Relaxed structures: P42/mnm SnO2(100) on I4/mmm SrO2(001)

5 cells of SnO2(100) on 6 of SrO2(001), with [012] along [120]; the film is strained by −0.3% and −1.4% in the plane and +1.2% along its normal. The learned potential PET-MAD placed the film on the substrate, for up to three pairs of terminations. DFT then relaxed up to 6 Å on each side of the interface, with the rest of the substrate held and the rest of the film rigid, and the same atoms of each slab alone.

The strained slab of P42/mnm SnO2(100) alone (80 O and 40 Sn atoms), relaxed in r2SCAN+rVV10:
120
Lattice="3.5317 7.0633 0 -7.0633 7.0633 0 0 0 32" pbc="T T F"
O -3.71 3.948 6.546
O -0.884 5.361 6.546
O 1.941 6.773 6.546
O -5.829 8.186 6.546
O -3.003 9.598 6.546
Sn -0.455 0.97 7.583
Sn -2.574 5.209 7.583
Sn 0.251 6.621 7.583
Sn -4.693 9.446 7.583
Sn -1.868 10.859 7.583
O 0.456 2.679 8.434
O -4.488 5.504 8.434
O -1.663 6.918 8.434
O 1.163 8.33 8.434
O -3.782 11.155 8.434
O -1.983 4.026 9.119
O 0.842 5.439 9.12
O -4.101 8.264 9.12
O -1.277 9.677 9.12
O -3.396 13.915 9.12
Sn -0.129 3.849 10
Sn -5.073 6.674 10.001
Sn -2.247 8.087 10.001
Sn 0.578 9.5 10.001
Sn -4.367 12.325 10.001
O -1.117 2.295 10.909
O 1.708 3.708 10.909
O -3.236 6.533 10.909
O -0.411 7.946 10.91
O -2.53 12.184 10.909
O -3.591 3.711 11.482
O -0.766 5.124 11.482
O 2.059 6.536 11.482
O -5.71 7.949 11.482
O -2.885 9.362 11.482
Sn -0.48 1.019 12.395
Sn -2.599 5.257 12.395
Sn 0.227 6.669 12.395
Sn -4.718 9.495 12.395
Sn -1.892 10.907 12.395
O 0.518 2.557 13.327
O -4.426 5.383 13.327
O -1.601 6.795 13.327
O 1.225 8.208 13.327
O -3.72 11.033 13.327
O -1.952 3.971 13.868
O 0.873 5.383 13.868
O -4.071 8.209 13.868
O -1.246 9.621 13.868
O -3.365 13.859 13.868
Sn -0.126 3.845 14.799
Sn -5.07 6.67 14.799
Sn -2.245 8.083 14.799
Sn 0.581 9.496 14.799
Sn -4.364 12.321 14.799
O -1.124 2.307 15.729
O 1.702 3.72 15.729
O -3.243 6.545 15.729
O -0.417 7.958 15.729
O -2.536 12.196 15.729
O -3.597 3.72 16.271
O -0.772 5.133 16.271
O 2.054 6.545 16.271
O -5.716 7.958 16.271
O -2.891 9.37 16.271
Sn -0.48 1.019 17.202
Sn -2.599 5.257 17.202
Sn 0.227 6.669 17.202
Sn -4.718 9.495 17.202
Sn -1.892 10.907 17.202
O 0.518 2.557 18.134
O -4.426 5.383 18.134
O -1.601 6.795 18.134
O 1.225 8.208 18.134
O -3.72 11.033 18.134
O -1.952 3.971 18.675
O 0.873 5.383 18.675
O -4.071 8.209 18.675
O -1.246 9.621 18.675
O -3.365 13.859 18.675
Sn -0.126 3.845 19.606
Sn -5.07 6.67 19.606
Sn -2.245 8.083 19.606
Sn 0.581 9.496 19.606
Sn -4.364 12.321 19.606
O -1.119 2.301 20.519
O 1.706 3.713 20.519
O -3.238 6.539 20.519
O -0.412 7.951 20.519
O -2.532 12.189 20.519
O -3.589 3.71 21.095
O -0.763 5.123 21.095
O 2.062 6.535 21.095
O -5.708 7.948 21.095
O -2.883 9.361 21.095
Sn -0.482 1.026 22.004
Sn -2.601 5.264 22.004
Sn 0.224 6.676 22.004
Sn -4.72 9.502 22.004
Sn -1.895 10.914 22.004
O 0.49 2.614 22.883
O -4.455 5.439 22.883
O -1.629 6.852 22.883
O 1.196 8.265 22.883
O -3.748 11.09 22.883
O -2.014 4.093 23.572
O 0.811 5.505 23.572
O -4.133 8.331 23.572
O -1.308 9.743 23.572
O -3.427 13.981 23.572
Sn -0.104 3.801 24.423
Sn -5.049 6.626 24.423
Sn -2.223 8.039 24.423
Sn 0.602 9.451 24.423
Sn -4.342 12.277 24.423
O -1.245 2.55 25.466
O 1.581 3.962 25.466
O -3.364 6.787 25.466
O -0.538 8.2 25.466
O -2.658 12.438 25.466
